Relaxed surfaces of Al6NiTiO12 (R3)

Miller indices refer to the conventional cell with roughly a = 4.8 Å, c = 26.4 Å. A slab's termination, or an adsorbate's site, needn't be the most stable one. Unless it was free, the lattice is the bulk crystal's, which may come from another functional.

A (0001) slab (12 Al, 2 Ni, 24 O and 2 Ti atoms, net moment 4 μB), relaxed in r2SCAN with the first 20 atoms held:
40
Lattice="4.8113 0 0 -2.4056 4.1667 0 0 0 31.862" pbc="T T F"
Ti 2.406 1.389 11.722
O 0.746 1.32 12.696
O -1.636 2.86 12.696
O 0.889 4.153 12.696
Al 0 2.778 13.563
Al 0 0 13.975
O -0.732 1.496 14.836
O 1.476 2.785 14.836
O -0.744 4.053 14.836
Al 2.406 1.389 15.672
Al 0 2.778 16.19
O 3.139 0.109 16.993
O 0.931 1.394 16.993
O 3.147 2.664 16.993
Al 0 0 17.843
Al 2.406 1.389 18.316
O 1.442 0.092 19.16
O 4.011 1.203 19.16
O 1.764 2.872 19.16
Ni 0 2.778 20.07
Al 0 0 8.102
O 0.812 1.477 8.198
O -1.532 2.725 8.198
O 0.72 4.131 8.198
Al 2.406 1.389 9.05
Al 0 2.778 9.31
O 1.758 0.072 10.33
O 3.87 1.486 10.33
O 1.589 2.608 10.33
Ni 0 0 11.249
Ti 0 0 20.535
O 0.781 1.436 21.567
O -1.552 2.773 21.567
O 0.772 4.125 21.567
Al 2.406 1.389 22.608
Al 0 2.778 22.766
Al 0 0 23.742
O 1.696 0.023 23.671
O 3.943 1.458 23.671
O 1.577 2.686 23.671

A (10-14) slab (18 Al, 3 Ni, 36 O and 3 Ti atoms, net moment 6 μB), relaxed in r2SCAN with the first 20 atoms held:
60
Lattice="4.8113 0 0 0 10.441 0 0 0 24.058" pbc="T T F"
O 3.152 10.012 10.878
O 4.067 2.146 10.954
O 3.147 4.711 10.982
O 4.011 7.324 11.066
Al 2.406 1.357 11.315
Al 0 3.971 11.312
Ti 0 9.151 11.338
Al 2.406 6.51 11.357
O 0.889 0.281 12.007
O 1.476 2.821 12.027
O 1.442 7.915 12.006
O 0.931 5.387 12.057
Al 0 1.747 12.71
Al 2.406 4.271 12.764
Al 0 6.848 12.785
Ni 2.406 9.473 12.776
O 3.176 0.969 13.102
O 4.079 3.506 13.118
O 3.139 6.07 13.145
O 4.17 8.652 13.18
O 0.807 7.884 7.315
O 1.545 5.17 7.434
O 1.598 0.015 7.508
O 0.751 2.582 7.531
Al 2.233 1.688 7.934
Al 0.1 4.226 7.936
Ti 2.184 6.863 7.85
Al 0.118 9.539 7.921
O 3.833 5.647 8.337
O 3.352 8.498 8.329
O 3.857 0.595 8.424
O 3.319 3.147 8.452
Al 4.774 2.018 9.232
Ni 4.748 7.232 9.206
Al 2.443 9.913 9.157
Al 2.453 4.6 9.253
O 1.648 1.305 9.645
O 0.75 3.917 9.639
O 1.754 6.441 9.619
O 0.812 9.138 9.587
O 0.726 1.757 14.391
O 1.663 4.341 14.412
O 0.77 6.907 14.423
O 1.6 9.547 14.519
Al 0.003 3.56 14.925
Al 2.433 6.176 14.876
Al 0 8.766 14.917
Ti 2.376 0.997 15.007
O 3.319 2.546 15.632
O 3.881 5.053 15.635
O 3.371 7.599 15.633
O 3.844 10.122 15.64
Al 0.152 6.528 16.142
Al 2.272 4.004 16.156
Al 2.305 9.067 16.154
Ni 0.092 1.3 16.298
O 1.646 5.66 16.545
O 0.823 3.104 16.56
O 0.8 8.201 16.572
O 1.77 0.361 16.662

A (1 0 -1 10) slab (30 Al, 5 Ni, 60 O and 5 Ti atoms, net moment 10 μB), relaxed in r2SCAN with the first 39 atoms held:
100
Lattice="4.8113 0 0 0 16.4637 0 0 0 25.7981" pbc="T T F"
O 1.764 4.033 10.84
O 0.889 8.916 11.13
Al 0 10.541 11.137
O 3.337 0.602 11.225
Ti 0 7.209 11.199
Al 2.406 15.467 11.159
Al 2.406 2.234 11.256
O 1.661 13.664 11.617
O 4.011 5.442 11.736
O 3.176 10.006 11.825
O 0.733 1.685 11.914
Al 2.406 4.831 12.348
O 1.442 6.379 12.333
Al 0 13.106 12.281
O 3.882 14.734 12.297
Al 0 16.36 12.342
Ni 2.406 8.117 12.36
O 0.746 11.305 12.652
O 3.147 3.045 12.78
O 1.674 15.821 12.989
O 4.17 7.548 13.077
Al 0 2.518 13.396
Ti 2.406 10.724 13.436
O 3.295 12.431 13.368
Al 2.406 14.056 13.375
O 0.931 4.117 13.462
Al 0 5.749 13.493
O 4.067 0.716 13.854
O 1.605 8.957 13.973
O 0.77 13.521 14.062
O 3.139 5.2 14.152
Al 2.406 0.157 14.519
O 1.476 1.785 14.535
Al 2.406 3.412 14.579
Al 0 8.347 14.586
O 3.848 9.894 14.57
Ni 0 11.632 14.597
O 3.152 14.821 14.889
O 0.741 6.561 15.018
O 2.785 2.662 7.32
O 0.3 10.8 7.27
O 4.104 7.63 7.734
O 1.491 15.602 7.725
Ni 2.383 0.868 7.922
Al 0.101 9.257 7.998
O 0.711 4.461 8.075
Al 4.697 5.989 8.139
Al 2.232 14.109 8.153
O 3.06 12.585 8.326
O 4.112 0.37 8.596
O 1.727 8.737 8.552
Al 4.68 11.845 8.588
Ti 2.275 3.57 8.673
O 3.115 5.486 8.689
Al 2.487 7.163 8.922
O 0.71 13.51 8.857
Al 0.048 15.278 9.024
O 4.031 10.107 9.426
O 1.552 1.864 9.463
O 0.823 6.54 9.609
O 3.124 14.63 9.681
Al 4.738 1.314 10.017
O 3.802 2.851 10.04
Al 2.386 9.616 10.036
O 1.465 11.195 10.052
Ni 0.013 4.486 10.188
Al 2.459 12.716 10.189
O 3.187 7.79 10.444
O 0.755 15.969 10.556
O 4.066 12.275 10.835
O 4.093 2.909 15.197
O 1.778 11.132 15.334
Al 2.375 6.167 15.529
Al 4.785 1.089 15.594
O 0.856 15.953 15.615
O 3.365 7.622 15.689
Al 2.394 9.202 15.725
Ti 4.709 14.391 15.658
O 1.823 4.127 16.113
O 3.146 0.696 16.253
O 4.271 12.437 16.251
O 0.758 8.734 16.384
Al 0.191 3.592 16.554
Al 2.735 11.662 16.713
O 4.267 5.092 17.142
Al 0.234 6.963 17.121
O 0.588 1.928 17.156
O 3.071 10.015 17.193
O 1.873 6.206 17.379
O 2.031 13.014 17.601
Al 2.65 4.681 17.704
O 4.526 14.349 17.685
Ti 2.327 1.399 17.771
Al 4.623 9.474 17.9
Al 0.324 12.649 17.862
Ni 2.662 14.753 18.178
O 2.808 3.09 18.392
O 4.496 7.859 18.49
O 0.288 11.066 18.491
O 2.357 16.457 18.805

A (11-26) slab (30 Al, 5 Ni, 60 O and 5 Ti atoms, net moment 11.1 μB), relaxed in r2SCAN with the first 31 atoms held:
100
Lattice="8.3334 0 0 2.7778 10.0647 0 0 0 25.04" pbc="T T F"
O 2.86 4.997 10.605
O 5.487 5.008 10.584
O 8.32 4.94 10.71
O 9.727 9.844 10.687
Ni 8.333 2.928 11.341
Al 9.722 7.979 11.351
Ti 5.556 3.36 11.576
Al 6.944 8.434 11.599
O 5.647 1.439 12.172
O 6.952 6.539 12.248
O 2.592 1.361 12.316
O 9.829 6.445 12.421
O 4.053 6.45 12.411
Al 4.167 9.886 12.389
O 8.428 1.285 12.455
Al 2.778 4.977 12.456
Al 6.944 0.237 12.615
O 2.664 8.785 12.634
O 8.443 8.788 12.627
O 7.027 3.847 12.718
O 1.32 3.858 12.697
Al 8.333 5.339 12.653
O 4.153 3.79 12.823
O 5.56 8.694 12.8
Ni 4.167 1.778 13.454
Al 5.556 6.829 13.464
Ti 1.389 2.21 13.689
Al 2.778 7.284 13.712
O 1.481 0.289 14.285
O 6.758 0.211 14.429
O 2.785 5.389 14.361
Ti 5.668 5.456 7.659
O 5.714 3.693 7.799
O 6.884 8.693 8.023
O 2.526 3.633 8.09
Al 4.3 0.325 8.154
O 8.406 3.586 8.163
O 9.749 8.641 8.22
O 3.904 8.669 8.216
O 8.274 1.155 8.285
Al 1.397 2.194 8.334
O 9.627 6.209 8.288
O 2.708 0.908 8.392
Al 6.994 2.479 8.443
O 4.084 6.03 8.385
Al 2.713 7.335 8.397
O 5.71 1.147 8.47
O 7.066 6.17 8.514
Al 8.322 7.617 8.531
Ni 4.055 4.032 9.222
Ti 1.301 4.593 9.225
Al 5.302 8.959 9.237
Al 10.965 9.696 9.231
O 1.48 2.583 10.1
O 6.762 2.54 10.22
O 2.758 7.577 10.199
O 4.238 2.427 10.341
O 5.612 7.537 10.318
O 8.185 7.599 10.341
Al 5.61 1.019 10.361
Al 6.954 6.106 10.405
O 6.841 9.96 10.369
Al 2.737 1.383 10.549
O 4.258 9.947 10.46
Al 4.117 6.433 10.62
O 8.203 5.311 14.538
Al 8.349 8.818 14.475
O 4.278 0.138 14.566
Al 6.962 3.865 14.558
O 5.613 5.253 14.629
Al 4.11 4.111 14.683
O 4.305 7.65 14.681
O 6.876 7.664 14.696
Al 5.581 9.175 14.724
O 2.861 2.672 14.78
O 5.513 2.716 14.785
O 9.748 7.673 14.835
O 8.319 2.655 14.852
Ni 0.152 0.488 15.832
Al 7.217 6.323 15.843
Ti 5.67 1.128 15.909
Al 1.594 5.57 15.869
Al 4.198 7.673 16.541
O 5.382 9.037 16.515
O 8.464 9.244 16.546
Al 2.752 2.642 16.628
O 4.01 4.018 16.553
O 7.033 4.24 16.56
Al 8.391 2.928 16.698
O 1.468 4.026 16.731
Al 9.793 7.951 16.656
O 2.786 6.598 16.816
O 8.632 6.573 16.828
O 2.881 8.996 16.839
O 7.08 1.633 16.901
Al 5.433 4.834 16.862
O 4.154 1.494 17.042
O 1.309 1.629 16.963
O 5.659 6.514 16.994
Ni 6.798 9.703 17.377
